Relaxed crystal structures

Na3Ti2O2(PO4)2F (Fmm2), relaxed in r2SCAN:
{"group": "Fmm2", "cell": {"a": 9.066, "b": 10.579, "c": 9.1}, "sites": [["Na", "4a", 0, 0, 0], ["Na", "8d", 0.2144, 0, 0.2601], ["Ti", "8c", 0, 0.1988, 0.7267], ["P", "8b", 0.25, 0.25, 0.4873], ["O", "8c", 0, 0.1419, 0.2154], ["O", "16e", 0.1516, 0.1659, 0.8904], ["O", "16e", 0.1586, 0.1601, 0.5841], ["F", "4a", 0, 0, 0.7458]]}

NaBaPO4 (P3m1), relaxed in r2SCAN:
{"group": "P3m1", "cell": {"a": 5.598, "c": 7.278}, "sites": [["Na", "1a", 0, 0, 0], ["Ba", "1a", 0, 0, 0.4826], ["Ba", "1b", "1/3", "2/3", 0.8419], ["Na", "1c", "2/3", "1/3", 0.1914], ["P", "1b", "1/3", "2/3", 0.2739], ["P", "1c", "2/3", "1/3", 0.7089], ["O", "1b", "1/3", "2/3", 0.4844], ["O", "1c", "2/3", "1/3", 0.4994], ["O", "3d", 0.1847, 0.8153, 0.1958], ["O", "3d", 0.8162, 0.1838, 0.7853]]}

Cs2NaPO4 (P21/m), relaxed in r2SCAN:
{"group": "P2_1/m", "cell": {"a": 5.916, "b": 6.017, "c": 8.133, "beta": 92.19}, "sites": [["Cs", "2e", 0.3414, 0.25, 0.8101], ["Cs", "2e", 0.7978, 0.25, 0.505], ["Na", "2e", 0.8603, 0.25, 0.0223], ["P", "2e", 0.2891, 0.25, 0.233], ["O", "2e", 0.2979, 0.25, 0.4231], ["O", "2e", 0.5334, 0.25, 0.1695], ["O", "4f", 0.1601, 0.0411, 0.1665]]}

NaTl2PO4 (P21/m), relaxed in r2SCAN:
{"group": "P2_1/m", "cell": {"a": 6.083, "b": 5.731, "c": 7.637, "beta": 99.98}, "sites": [["Tl", "2e", 0.3706, 0.25, 0.8085], ["Tl", "2e", 0.812, 0.25, 0.5437], ["Na", "2e", 0.8858, 0.25, 0.0444], ["P", "2e", 0.3492, 0.25, 0.2441], ["O", "2e", 0.3899, 0.25, 0.4491], ["O", "2e", 0.5763, 0.25, 0.1772], ["O", "4f", 0.2148, 0.0303, 0.1709]]}

CsRbNaPO4 (P21/m), relaxed in r2SCAN:
{"group": "P2_1/m", "cell": {"a": 5.975, "b": 5.965, "c": 7.827, "beta": 92.16}, "sites": [["Rb", "2e", 0.3763, 0.25, 0.8163], ["Cs", "2e", 0.808, 0.25, 0.505], ["Na", "2e", 0.8728, 0.25, 0.026], ["P", "2e", 0.3021, 0.25, 0.2356], ["O", "2e", 0.3083, 0.25, 0.4329], ["O", "2e", 0.5441, 0.25, 0.1702], ["O", "4f", 0.1752, 0.0398, 0.1651]]}

CsNaPO3F (P21/m), relaxed in r2SCAN:
{"group": "P2_1/m", "cell": {"a": 5.186, "b": 5.987, "c": 8.341, "beta": 111.1}, "sites": [["Cs", "2e", 0.0727, 0.25, 0.6761], ["Na", "2e", 0.8497, 0.25, 0.0289], ["P", "2e", 0.4325, 0.25, 0.2382], ["F", "2e", 0.4176, 0.25, 0.4289], ["O", "2e", 0.7393, 0.25, 0.2728], ["O", "4f", 0.2811, 0.0394, 0.1562]]}

KNaPO3F (P21/m), relaxed in r2SCAN:
{"group": "P2_1/m", "cell": {"a": 4.904, "b": 5.655, "c": 8.076, "beta": 108.59}, "sites": [["K", "2e", 0.0238, 0.25, 0.6552], ["Na", "2e", 0.8366, 0.25, 0.0334], ["P", "2e", 0.4242, 0.25, 0.2609], ["F", "2e", 0.3891, 0.25, 0.4535], ["O", "2e", 0.7468, 0.25, 0.2991], ["O", "4f", 0.2721, 0.0278, 0.1756]]}

NaHgPO4 (Cmcm), relaxed in r2SCAN:
{"group": "Cmcm", "cell": {"a": 5.842, "b": 8.731, "c": 7.103}, "sites": [["Hg", "4a", 0, 0, 0], ["Na", "4c", 0, 0.6832, 0.25], ["P", "4c", 0, 0.3412, 0.25], ["O", "8f", 0, 0.2432, 0.0695], ["O", "8g", 0.2148, 0.4453, 0.25]]}

KNaTlPO4 (P21/m), relaxed in r2SCAN:
{"group": "P2_1/m", "cell": {"a": 5.714, "b": 5.744, "c": 7.587, "beta": 92.95}, "sites": [["Tl", "2e", 0.3792, 0.25, 0.8158], ["K", "2e", 0.8123, 0.25, 0.5171], ["Na", "2e", 0.8795, 0.25, 0.0304], ["P", "2e", 0.3107, 0.25, 0.2602], ["O", "2e", 0.2988, 0.25, 0.4632], ["O", "2e", 0.5692, 0.25, 0.2068], ["O", "4f", 0.1853, 0.0305, 0.1823]]}
